Relaxed point defects in HgInAsSe (R3m)

Each is one defect in a periodic cell, named by the atoms that it adds and removes. Nearby atoms may have rearranged, and its site needn't be the most stable one. Unless it was free, the lattice is the bulk crystal's, which may come from another functional.

N in place of one Se atom (As12Hg12In12NSe11, charge +1), loosely relaxed in r2SCAN+rVV10:
48
Lattice="-8.6222 2.489 -7.0914 -2.1556 -8.7116 -7.0914 -10.7778 1.2445 7.0914" pbc="T T T"
As -10.733 -6.15 -11.861
In -10.786 -3.718 -10.878
Se -4.178 -7.568 -8.242
Se -8.451 -7.365 -8.234
Se -10.864 -3.775 -8.236
Se -6.496 -3.829 -8.205
Se -15.281 -3.769 -8.118
Se -8.701 -0.154 -7.841
Hg -17.804 -5.003 -7.339
Hg -4.466 -5.197 -7.071
Hg -13.052 -4.907 -7.086
Hg -8.75 -4.891 -7.056
Hg -6.403 -1.378 -7.1
Hg -10.967 -1.396 -6.987
Hg -15.005 -1.333 -7.045
As -17.265 -4.927 -4.782
As -13.019 -4.851 -4.51
As -8.579 -4.911 -4.49
As -4.332 -4.944 -4.524
As -6.406 -1.185 -4.516
As -15.119 -1.131 -4.487
As -12.994 2.538 -4.527
As -19.358 -1.16 -4.383
As -10.771 -1.211 -4.444
In -10.764 1.353 -3.868
In -15.158 -6.192 -3.771
In -6.444 1.348 -3.807
In -17.201 -2.519 -3.744
In -12.967 -2.368 -3.664
In -8.558 -2.423 -3.735
In -4.262 -2.446 -3.722
In -6.439 -6.2 -3.624
In -10.821 -5.83 -3.579
In -15.073 1.284 -3.482
N -10.762 -7.242 -1.854
Se -10.815 1.323 -1.168
Se -13.021 -2.583 -1.051
Se -8.571 -2.496 -1.057
Se -4.319 -2.507 -1.092
Hg -8.544 0.124 -0.89
Se -14.937 1.096 -0.896
Hg -12.422 -7.443 -0.274
Hg -4.165 -0.049 0.002
Hg -12.782 -0.149 0.122
Hg -10.815 -3.194 0.222
As -12.807 -0.018 2.673
As -8.626 0.304 3.656
In -10.753 -1.24 3.782

N in place of one Se atom (As23Hg23In23NSe22, charge -1), relaxed in r2SCAN+rVV10:
92
Lattice="0 2.489 14.1828 12.9334 -2.489 7.0914 10.7778 11.2006 0" pbc="T T T"
As 8.645 7.481 2.468
As 10.775 11.177 2.463
As 4.303 0 2.57
As 6.462 3.732 2.59
In 6.473 6.247 3.32
In 4.303 2.473 3.422
In 8.631 2.5 3.4
In 10.774 6.259 3.403
In 12.905 9.95 3.385
Se 10.869 -1.322 6.044
Se 8.64 2.477 6.028
Se 12.936 2.485 6.013
Se 6.486 6.234 5.964
Se 15.09 6.233 5.959
Se 10.786 6.288 6.034
Se 17.257 9.947 6.029
Se 8.629 9.954 6.019
Se 12.931 9.958 6.015
Se 4.275 2.467 6.054
Hg 17.282 4.995 7.043
Hg 6.469 1.239 7.114
Hg 10.805 1.16 7.082
Hg 15.082 1.162 7.08
Hg 4.325 4.988 7.067
Hg 8.643 4.985 7.084
Hg 12.946 4.99 7.074
Hg 15.089 8.697 7.116
Hg 19.444 8.687 7.069
Hg 2.095 1.209 7.199
Hg 10.785 8.781 7.213
As 4.319 4.978 9.65
As 17.231 4.992 9.63
As 6.478 1.236 9.694
As 10.771 1.24 9.663
As 15.096 1.239 9.662
As 8.628 4.983 9.667
As 12.933 4.979 9.655
As 15.075 8.721 9.687
As 19.412 8.702 9.661
As 2.1 1.217 9.77
As 10.776 8.777 9.785
In 12.929 -0.029 10.428
In 8.631 -0.026 10.517
In 2.171 3.729 10.513
In 6.47 3.732 10.489
In 10.779 3.726 10.492
In 15.087 3.73 10.472
In 8.632 7.457 10.531
In 12.916 7.454 10.522
In 17.24 7.475 10.476
In 21.576 7.451 10.481
In 15.083 11.215 10.525
In 10.775 11.201 10.89
N 10.777 11.194 13.017
Se 8.656 -0.039 13.146
Se 12.928 -0.034 13.073
Se 2.086 3.657 13.13
Se 6.483 3.75 13.117
Se 10.793 3.737 13.117
Se 15.081 3.753 13.095
Se 17.246 7.468 13.103
Se 8.641 7.563 13.147
Se 12.914 7.579 13.136
Se 14.994 11.172 13.143
Hg 9.08 10.206 14.088
Hg 12.47 10.232 14.104
Hg 10.797 13.141 14.092
Hg 12.953 2.444 14.198
Hg 4.307 2.486 14.159
Hg 8.637 2.462 14.188
Hg 19.403 6.209 14.205
Hg 6.515 6.262 14.192
Hg 10.793 6.253 14.167
Hg 15.038 6.273 14.165
Hg 17.193 9.981 14.167
Hg 21.624 9.915 14.301
As 15.09 6.213 16.744
As 12.91 9.974 16.656
As 17.246 9.965 16.75
As 8.623 2.495 16.769
As 12.936 2.474 16.772
As 10.781 6.249 16.76
As 19.414 6.227 16.778
As 21.608 9.924 16.872
In 15.063 8.718 17.502
In 10.762 1.236 17.612
In 6.453 1.251 17.585
In 12.921 4.974 17.566
In 17.252 4.976 17.573
In 19.389 8.723 17.605
Se 17.234 4.957 20.198
Se 19.491 8.669 20.219

N in place of one Se atom (As12Hg12In12NSe11, charge -1), loosely relaxed in HSE06:
48
Lattice="-8.6222 2.489 -7.0914 -2.1556 -8.7116 -7.0914 -10.7778 1.2445 7.0914" pbc="T T T"
As -10.75 -6.207 -11.739
In -10.744 -3.751 -10.79
Se -4.244 -7.489 -8.189
Se -10.777 -3.734 -8.155
Se -8.606 0.065 -8.192
Se -15.138 -3.771 -8.102
Se -6.514 -3.759 -8.134
Hg -17.687 -4.751 -7.206
Hg -10.743 -1.225 -7.085
Hg -12.957 -4.999 -7.025
Hg -8.698 -5.029 -6.971
As -17.263 -4.961 -4.619
As -19.391 -1.272 -4.619
As -4.294 -4.981 -4.52
As -15.092 -1.251 -4.496
As -10.766 -1.257 -4.498
As -6.461 -1.233 -4.519
As -12.936 2.504 -4.5
As -12.863 -5.01 -4.433
As -8.658 -5.001 -4.384
In -10.746 1.262 -3.753
In -15.097 -6.191 -3.729
In -17.265 -2.503 -3.678
In -12.939 -2.499 -3.658
In -4.297 -2.482 -3.698
In -15.096 1.235 -3.659
In -6.465 1.278 -3.702
In -6.44 -6.202 -3.635
In -8.592 -2.48 -3.633
In -10.769 -6.225 -3.28
N -10.777 -6.229 -1.137
Se -4.305 -2.487 -1.063
Se -6.464 1.238 -1.066
Se -10.756 1.257 -1.103
Se -12.873 -2.535 -1.038
Se -8.683 -2.517 -1.009
Se -15.097 1.317 -1.039
Hg -12.538 -7.245 -0.17
Hg -10.812 -4.244 -0.111
Hg -15.1 -3.754 -0.032
Hg -6.5 -3.749 -0.007
Hg -17.266 0.005 -0.031
Hg -12.961 -0.017 -0.032
Hg -4.274 0.014 0.006
Hg -8.653 -0.012 0.06
As -12.922 0.009 2.558
As -8.61 0.069 2.655
In -10.756 -1.266 3.356

N in place of one Se atom (As12Hg12In12NSe11, atomic moments summing to 0.7 μB), loosely relaxed in HSE06:
48
Lattice="-8.6222 2.489 -7.0914 -2.1556 -8.7116 -7.0914 -10.7778 1.2445 7.0914" pbc="T T T"
As -10.755 -6.21 -11.739
In -10.764 -3.761 -10.788
Se -4.23 -7.479 -8.187
Se -10.771 -3.726 -8.152
Se -8.593 0.072 -8.188
Se -15.131 -3.767 -8.095
Se -6.505 -3.753 -8.131
Hg -17.672 -4.744 -7.206
Hg -10.733 -1.217 -7.093
Hg -12.945 -4.992 -7.029
Hg -8.689 -5.023 -6.981
As -17.265 -4.965 -4.618
As -19.397 -1.275 -4.62
As -4.303 -4.984 -4.525
As -15.096 -1.253 -4.501
As -10.771 -1.258 -4.504
As -6.465 -1.237 -4.524
As -12.94 2.5 -4.506
As -12.866 -5.013 -4.433
As -8.664 -5.003 -4.392
In -15.111 -6.203 -3.728
In -17.277 -2.511 -3.676
In -12.956 -2.507 -3.655
In -4.311 -2.492 -3.697
In -15.111 1.226 -3.656
In -10.762 1.254 -3.741
In -6.481 1.267 -3.698
In -6.46 -6.215 -3.63
In -8.612 -2.487 -3.631
In -10.787 -6.235 -3.27
N -10.768 -6.224 -1.125
Se -4.294 -2.48 -1.061
Se -6.456 1.24 -1.061
Se -10.752 1.262 -1.092
Se -12.86 -2.532 -1.035
Se -8.672 -2.509 -1.004
Se -15.085 1.325 -1.036
Hg -12.539 -7.245 -0.17
Hg -10.79 -4.232 -0.116
Hg -15.089 -3.742 -0.04
Hg -6.486 -3.742 -0.013
Hg -17.25 0.009 -0.04
Hg -12.951 -0.014 -0.039
Hg -4.261 0.021 -0.004
Hg -8.643 -0.003 0.059
As -12.926 0.004 2.553
As -8.615 0.068 2.657
In -10.773 -1.277 3.359

N in place of one Se atom (As12Hg12In12NSe11, charge +1), loosely relaxed in HSE06:
48
Lattice="-8.6222 2.489 -7.0914 -2.1556 -8.7116 -7.0914 -10.7778 1.2445 7.0914" pbc="T T T"
As -10.717 -6.144 -11.854
In -10.784 -3.716 -10.864
Se -4.201 -7.559 -8.245
Se -10.863 -3.776 -8.219
Se -6.494 -3.826 -8.199
Se -15.258 -3.757 -8.126
Se -8.678 -0.162 -7.885
Hg -17.784 -5.009 -7.35
Hg -4.462 -5.188 -7.08
Hg -13.05 -4.922 -7.09
Hg -8.748 -4.899 -7.064
Hg -6.405 -1.382 -7.1
Hg -10.949 -1.383 -7.009
Hg -15.018 -1.326 -7.048
As -17.266 -4.916 -4.782
As -13.01 -4.856 -4.506
As -8.591 -4.912 -4.488
As -4.324 -4.945 -4.527
As -10.775 -1.207 -4.455
As -6.405 -1.187 -4.508
As -15.113 -1.143 -4.481
As -12.98 2.543 -4.526
As -19.365 -1.166 -4.382
In -10.753 1.353 -3.865
In -15.158 -6.19 -3.779
In -6.431 1.35 -3.806
In -17.205 -2.514 -3.737
In -4.264 -2.451 -3.712
In -12.962 -2.37 -3.654
In -8.562 -2.42 -3.74
In -6.436 -6.19 -3.632
In -10.819 -5.842 -3.55
In -15.056 1.28 -3.488
N -10.769 -7.236 -1.818
Se -10.812 1.309 -1.166
Se -8.579 -2.491 -1.069
Se -4.324 -2.509 -1.079
Se -6.319 1.337 -1.145
Se -13.005 -2.57 -1.042
Hg -8.552 0.115 -0.883
Se -14.96 1.091 -0.913
Hg -12.442 -7.459 -0.277
Hg -4.181 -0.051 -0.005
Hg -12.803 -0.139 0.109
Hg -10.809 -3.166 0.227
As -12.823 -0.015 2.663
As -8.622 0.288 3.704
In -10.764 -1.239 3.753
